Relaxed structures: amorphous SiO2/HfO2 with an oxide layer of 75% W and 25% Mg

Each slab has the added oxide between SiO2 below and HfO2 above. Learned potentials melted, quenched and relaxed it. DFT then relaxed only its middle, for up to 12 steps.

A slab (Hf24Mg2O116Si24W6), relaxed in r2SCAN:
172
Lattice="10.5 0 0 0 10.5 0 0 0 30" pbc="T T F"
O 8.124 0.929 5.176
O 7.974 6.078 5.32
O 0.269 1.223 5.449
O 9.106 3.44 5.377
O 7.489 8.835 5.394
O 5.513 0.102 5.49
Si 9.298 1.867 5.815
Si 7.098 10.354 5.838
O 2.879 0.58 5.989
O 4.642 2.486 6.081
Si 8.251 4.642 6.099
O 5.643 7.14 6.114
Si 7.268 7.373 6.074
O 6.774 4.021 6.299
O 4.247 4.987 6.336
O 1.047 9.253 6.253
Si 1.318 0.357 6.369
Si 4.408 0.924 6.373
O 2.831 7.26 6.433
Si 5.257 3.793 6.768
Si 4.265 6.544 6.756
Si 1.547 7.996 7.159
O 9.171 1.807 7.435
O 0.276 7.023 7.442
O 7.22 0.104 7.45
O 9.016 5.047 7.488
O 8.074 7.434 7.507
O 1.049 0.831 7.906
O 4.71 0.629 7.963
Si 9.333 6.546 8.062
O 5.75 8.758 8.267
O 5.366 3.629 8.38
O 4.401 6.579 8.378
Si 6.03 10.327 8.504
Si 10.263 1.562 8.587
O 2.059 8.61 8.567
O 2.837 3.448 8.94
O 0.196 3.033 9.11
Si 5.152 7.671 9.271
Si 4.315 3.418 9.582
O 9.361 6.538 9.679
O 9.749 0.633 9.812
Si 1.512 3.538 9.872
O 6.392 0.085 10.036
Si 2.581 8.833 10.085
O 6.297 7.052 10.195
O 4.148 8.498 10.217
O 1.417 5.075 10.324
O 4.244 1.989 10.411
O 4.537 4.653 10.601
O 2.441 10.381 10.615
O 9.795 8.713 10.941
O 1.911 7.698 11.003
O 1.757 2.448 11.071
Si 2.93 1.332 11.173
Si 9.452 7.134 11.195
Si 9.609 10.29 11.175
Si 1.62 6.18 11.495
Si 6.603 10.38 11.633
Si 6.496 7.287 11.791
O 8.183 0.05 11.896
O 8.069 6.988 12.029
O 0.103 6.371 12.074
O 6.192 8.874 12.141
Si 4.402 5.052 12.168
O 0.113 0.271 12.376
O 5.926 1.107 12.414
O 2.875 5.643 12.408
O 5.472 6.245 12.525
O 3.384 1.283 12.756
O 4.72 3.648 12.925
Si 4.84 2.044 13.168
O 9.018 2.105 14.046
W 9.993 0.705 14.108
O 4.924 1.793 14.701
O 2.407 9.239 14.661
O 7.744 4.793 14.842
Mg 2.851 0.693 14.907
O 9.093 9.864 14.933
O 0.953 1.164 14.989
O 0.993 4.005 15.275
O 7.83 7.5 15.746
O 6.757 0.208 15.799
W 2.542 8.104 16.025
O 1.499 6.644 16.058
O 4.19 7.502 16.059
W 7.934 5.463 16.39
W 7.792 9.171 16.388
O 3.736 0.852 16.69
W 5.447 1.372 16.656
W 0.856 4.774 16.776
O 9.723 5.865 16.774
O 5.547 3.109 17.163
O 6.278 5.832 17.177
O 8.022 4.023 17.534
O 6.424 8.826 17.543
O 2.363 9.018 17.519
O 9.105 9.329 17.539
O 2.521 4.592 17.563
O 10.495 3.583 17.835
Mg 5.091 7.217 17.764
O 5.992 0.799 18.223
Hf 6.168 4.36 18.814
O 4.499 5.728 19.187
O 4.434 8.3 19.27
O 0.819 0.166 19.432
O 7.817 5.699 19.356
O 0.732 8.122 19.362
O 4.046 0.224 19.519
O 8.029 0.286 19.5
Hf 9.356 4.323 19.48
O 0.821 5.282 19.544
Hf 2.855 4.434 19.585
O 7.782 8.355 19.58
Hf 2.498 9.356 19.608
Hf 6.126 9.624 19.622
Hf 9.579 9.345 19.722
O 4.641 3.242 19.79
O 7.431 3.23 19.955
O 2.308 2.705 20.508
O 9.802 2.702 20.622
Hf 4.138 1.585 20.874
Hf 7.983 1.597 20.914
Hf 0.777 6.808 20.903
Hf 4.457 6.966 20.949
Hf 0.82 1.425 20.95
Hf 7.758 6.905 20.981
O 2.588 7.981 21.075
O 6.055 0.655 21.24
O 2.732 5.483 21.329
O 9.486 5.456 21.343
O 9.594 7.99 21.254
O 6.004 8.269 21.261
O 9.611 0.223 21.442
O 6.056 5.635 21.396
O 2.521 0.252 21.455
O 0.823 1.433 23.057
O 4.323 1.44 23.053
O 7.823 1.44 23.056
O 0.826 6.683 23.061
O 4.323 6.691 23.058
O 7.822 6.692 23.061
O 7.827 4.166 23.249
O 0.823 9.407 23.242
O 0.825 4.157 23.251
O 4.324 4.165 23.254
O 4.324 9.413 23.256
O 7.823 9.414 23.254
Hf 2.572 0.027 23.535
Hf 6.073 0.03 23.541
Hf 9.574 0.029 23.536
Hf 2.574 5.278 23.543
Hf 6.075 5.282 23.539
Hf 9.577 5.28 23.542
Hf 0.823 2.689 24.642
Hf 4.322 2.692 24.639
Hf 7.824 2.696 24.638
Hf 0.824 7.944 24.64
Hf 4.323 7.942 24.645
Hf 7.823 7.945 24.645
O 2.572 1.397 25.007
O 6.07 1.402 25.01
O 9.572 1.399 25.009
O 2.576 6.649 25.015
O 6.072 6.651 25.013
O 9.574 6.651 25.014
O 2.571 3.839 25.072
O 6.076 3.842 25.064
O 9.574 3.841 25.069
O 2.568 9.092 25.066
O 6.074 9.093 25.073
O 9.577 9.094 25.065

A slab (Hf24Mg2O116Si24W6), relaxed in r2SCAN:
172
Lattice="10.5 0 0 0 10.5 0 0 0 30" pbc="T T F"
O 4.651 5.591 5.232
O 7.371 4.934 5.26
O 6.246 7.569 5.447
O 1.428 1.684 5.507
O 9.384 2.866 5.502
O 2.756 3.813 5.468
Si 6.162 5.963 5.749
O 9.777 0.232 5.772
O 4.251 1.66 5.934
Si 10.389 1.69 6.076
O 6.855 2.518 6.112
Si 8.045 3.649 6.088
Si 3.29 5.213 6.051
O 2.093 6.323 6.063
O 6.211 10.37 6.073
Si 2.782 2.344 6.156
O 8.3 8.687 6.22
O 0.492 8.458 6.41
Si 6.706 8.83 6.393
Si 5.757 1.38 6.547
Si 9.676 9.382 6.655
Si 1.117 7.121 7.102
O 6.214 5.723 7.355
O 8.59 4.231 7.528
O 3.717 4.89 7.581
O 10.267 6.33 7.588
O 10.495 1.789 7.707
O 2.528 2.356 7.775
O 6.161 8.542 7.89
O 5.701 1.542 8.16
O 9.468 9.701 8.226
O 0.676 4.146 8.392
Si 9.78 4.975 8.354
Si 5.046 5.304 8.387
O 2.06 7.514 8.373
Si 1.121 2.605 8.549
O 4.004 9.079 9.238
O 5.371 3.988 9.253
O 4.971 6.644 9.339
Si 5.404 8.229 9.281
O 1.316 9.791 9.253
Si 5.358 2.385 9.53
Si 2.466 8.644 9.476
Si 10.302 9.213 9.502
O 9.218 5.395 9.818
O 0.013 7.606 9.859
O 1.248 2.129 10.064
O 3.908 2.005 10.251
O 6.543 2.119 10.587
O 6.327 8.713 10.551
Si 10.071 6.347 10.833
O 9.471 9.73 10.765
Si 2.508 1.895 11.059
O 2.331 8.384 11.085
O 0.572 5.245 11.539
O 2.283 0.498 11.827
O 9.361 7.201 12.007
O 2.303 3.235 12.077
Si 9.474 8.842 12.139
Si 6.554 9.299 12.076
Si 6.391 1.891 12.21
O 6.067 0.294 12.29
Si 1.977 9.448 12.285
O 4.456 5.922 12.369
Si 0.946 4.092 12.64
O 5.202 2.709 12.812
Mg 4.02 4.09 12.842
O 0.415 9.245 12.775
O 8.041 9.222 12.755
O 7.82 2.252 12.928
O 10.29 3.031 13.044
O 5.634 8.345 13.007
O 2.936 9.058 13.49
W 5.11 6.78 13.789
O 1.501 4.881 13.934
Si 8.98 2.626 13.963
O 6.579 6.067 14.258
O 4.07 5.071 14.691
O 8.745 3.944 14.923
O 9.136 1.393 15.042
O 2.3 2.814 15.161
O 4.175 7.616 15.21
O 3.189 0.364 15.316
W 2.923 9.023 15.441
O 1.237 8.602 15.528
W 2.557 4.676 15.563
O 5.284 2.107 15.912
O 9.282 6.422 16.231
W 3.635 1.931 16.296
O 1.867 6.087 16.317
W 8.855 4.76 16.595
W 8.825 0.849 16.852
Mg 0.453 7.368 16.856
O 7.425 10.297 16.945
O 3.373 3.867 17.063
O 0.022 4.192 17.145
O 7.117 4.736 17.084
O 3.307 9.076 17.187
O 10.289 10.377 17.182
O 8.584 2.513 17.535
O 3.458 1.158 17.854
O 1.023 7.93 18.613
O 8.849 5.235 18.843
O 8.726 8.27 18.89
O 5.388 8.405 18.909
O 8.746 0.391 19.015
O 1.833 2.994 19.033
O 5.229 3.145 18.962
O 1.863 5.52 19.042
O 5.157 5.656 19
O 5.493 0.38 19.061
Hf 6.784 4.445 19.107
Hf 3.764 9.76 19.08
Hf 0.26 4.317 19.215
Hf 7.054 9.507 19.293
Hf 10.455 9.521 19.297
O 1.761 10.465 19.273
Hf 3.52 4.253 19.363
O 7.216 2.886 20.404
Hf 1.678 7.019 20.416
O 3.374 8.156 20.372
Hf 1.82 1.589 20.486
Hf 5.331 1.764 20.491
O 10.354 2.83 20.486
Hf 8.764 6.925 20.451
Hf 5.197 7.042 20.455
Hf 8.763 1.643 20.597
O 3.552 2.854 20.823
O 7.033 5.598 20.833
O 7.044 8.101 20.776
O 3.636 0.382 20.905
O 0.007 5.593 20.878
O 10.449 8.148 20.858
O 7.071 0.321 20.994
O 10.479 0.346 20.984
O 3.529 5.633 20.971
O 1.78 1.5 22.616
O 5.274 1.498 22.61
O 8.783 1.501 22.608
O 1.78 6.748 22.612
O 5.277 6.749 22.612
O 8.781 6.752 22.609
O 1.778 4.226 22.805
O 5.275 4.228 22.801
O 8.777 4.229 22.802
O 1.78 9.475 22.803
O 5.276 9.477 22.808
O 8.78 9.481 22.804
Hf 0.031 0.097 23.096
Hf 3.527 0.096 23.101
Hf 7.028 0.095 23.095
Hf 0.027 5.346 23.095
Hf 3.526 5.347 23.097
Hf 7.026 5.346 23.095
Hf 1.777 2.762 24.197
Hf 5.276 2.761 24.191
Hf 8.777 2.76 24.19
Hf 1.778 8.011 24.195
Hf 5.277 8.01 24.196
Hf 8.779 8.013 24.192
O 0.028 1.472 24.567
O 3.529 1.472 24.57
O 7.029 1.471 24.561
O 0.025 3.913 24.621
O 3.527 3.914 24.623
O 7.024 3.911 24.617
O 0.028 6.723 24.563
O 3.527 6.721 24.567
O 7.029 6.722 24.564
O 0.028 9.164 24.621
O 3.526 9.163 24.628
O 7.028 9.162 24.62

A slab (Hf24Mg2O116Si24W6), relaxed in r2SCAN:
172
Lattice="10.5 0 0 0 10.5 0 0 0 30" pbc="T T F"
O 0.847 8.879 5.088
O 0.932 1.259 5.303
O 0.265 6.257 5.415
O 2.784 7.264 5.43
Si 1.23 7.497 5.858
Si 0.783 10.255 5.939
O 1.045 3.868 6.008
O 5.348 8.243 6.04
O 8.918 4.305 6.077
O 4.71 5.647 6.168
Si 10.377 4.962 6.322
Si 4.135 7.156 6.287
Si 1.398 2.364 6.432
O 9.794 10.191 6.535
O 8.168 1.87 6.658
O 2.973 2.084 6.734
O 4.761 0.127 6.824
O 6.418 3.913 6.855
Si 7.937 3.423 7.032
O 7.31 9.97 7.04
O 2.071 10.156 6.957
Si 5.804 9.42 7.108
Si 8.584 0.428 7.282
Si 3.33 0.616 7.364
Si 5.347 4.935 7.483
O 1.03 7.616 7.487
O 0.608 2.029 7.813
O 3.703 7.353 7.846
O 10.328 5.417 7.884
O 4.253 4.157 8.393
O 5.888 6.121 8.506
O 8.192 3.64 8.605
O 5.713 8.797 8.612
Si 0.256 6.779 8.652
O 9.165 0.664 8.804
Si 4.938 7.411 8.902
O 3.46 0.611 8.971
Si 10.489 1.528 9.212
O 9.462 7.599 9.269
O 1.343 6.581 9.812
O 2.593 2.855 9.968
Si 3.988 3.686 9.953
O 1.08 0.685 10.063
O 10.048 2.766 10.136
Si 8.487 3.184 10.149
Si 2.596 1.235 10.18
O 4.396 7.526 10.414
O 7.688 1.834 10.639
O 5.055 2.692 10.74
Si 9.091 8.172 10.776
O 8.178 9.529 10.793
O 3.879 4.998 10.87
O 8.192 4.404 11.159
Si 0.967 6.858 11.371
Si 7.658 0.444 11.472
O 3.397 0.854 11.521
Si 3.868 6.438 11.54
O 0.075 8.236 11.497
O 8.227 7.022 11.565
O 5.987 0.268 11.742
O 10.463 5.653 11.738
Si 4.829 1.539 11.912
Si 8.863 5.585 12.052
O 2.399 6.837 12.1
Mg 5.296 8.832 12.546
O 4.985 6.789 12.65
O 8.536 0.571 12.811
O 3.434 9.261 13.132
O 10.31 3.242 13.151
O 4.741 2.04 13.423
O 8.78 5.356 13.653
O 4.131 4.956 14.195
Si 8.226 0.485 14.418
O 6.585 0.797 14.411
O 5.748 8.312 14.352
W 10.241 4.328 14.467
O 0.998 5.656 14.486
O 1.938 0.572 14.733
W 4.839 6.46 14.655
W 2.745 9.395 14.73
O 1.216 8.381 14.848
O 8.178 9.525 15.068
O 9.09 1.474 15.313
W 5.302 1.964 15.35
O 3.347 7.296 15.394
O 0.975 3.1 15.472
O 6.148 3.394 15.543
O 6.158 5.986 15.706
Si 1.925 1.835 15.828
O 4.092 9.81 15.814
O 3.509 2.225 15.936
Hf 6.338 9.469 15.888
O 9.19 4.151 16.012
W 1.113 6.844 16.14
O 9.891 6.827 16.319
O 5.956 0.953 16.744
Mg 7.824 6.398 16.836
Hf 9.663 2.426 16.979
O 1.128 1.287 17.135
O 1.652 5.425 17.113
O 6.907 8.148 17.084
O 1.637 8.075 17.434
O 8.242 2.253 18.253
O 8.282 6.661 18.706
O 0.069 3.12 18.752
O 5.462 6.747 18.825
O 5.418 2.697 18.859
O 2.59 2.953 18.921
O 5.453 9.926 18.895
O 7.972 9.97 18.888
O 0.2 9.863 18.959
O 2.607 9.952 19.04
Hf 6.663 1.156 19.114
Hf 1.454 4.655 19.108
O 0.602 6.649 19.22
Hf 6.849 8.182 19.169
Hf 1.586 1.237 19.283
W 1.394 8.418 19.331
O 3.079 5.013 20.121
O 2.92 7.926 20.241
Hf 4.228 3.048 20.322
Hf 9.255 2.994 20.438
Hf 4.519 6.374 20.443
Hf 9.279 6.351 20.394
Hf 4.211 9.991 20.438
O 8.276 4.652 20.52
Hf 9.23 10.02 20.457
O 3.058 1.245 20.652
O 8.14 1.302 20.665
O 8.289 8.178 20.729
O 0.236 1.259 20.808
O 0.319 4.642 20.832
O 5.527 1.117 20.895
O 5.505 8.272 20.93
O 0.378 8.431 20.917
O 5.446 4.673 20.968
O 4.363 2.979 22.561
O 9.61 2.977 22.557
O 4.358 6.471 22.563
O 9.608 6.471 22.564
O 4.362 9.97 22.564
O 9.61 9.968 22.562
O 1.636 2.974 22.757
O 6.887 2.972 22.753
O 1.633 6.473 22.766
O 6.885 6.471 22.76
O 1.636 9.97 22.76
O 6.886 9.971 22.757
Hf 0.524 1.222 23.044
Hf 5.774 1.222 23.046
Hf 0.521 4.722 23.049
Hf 5.77 4.721 23.045
Hf 5.771 8.22 23.047
Hf 0.521 8.222 23.053
Hf 3.108 2.973 24.144
Hf 8.358 2.973 24.141
Hf 3.107 6.471 24.149
Hf 8.356 6.47 24.148
Hf 3.107 9.97 24.148
Hf 8.356 9.97 24.145
O 4.401 1.224 24.516
O 9.65 1.224 24.511
O 4.399 4.721 24.519
O 9.65 4.721 24.521
O 4.398 8.221 24.517
O 9.648 8.222 24.523
O 1.961 1.223 24.571
O 7.211 1.224 24.57
O 1.958 4.72 24.576
O 7.208 4.721 24.57
O 1.958 8.224 24.58
O 7.208 8.222 24.573
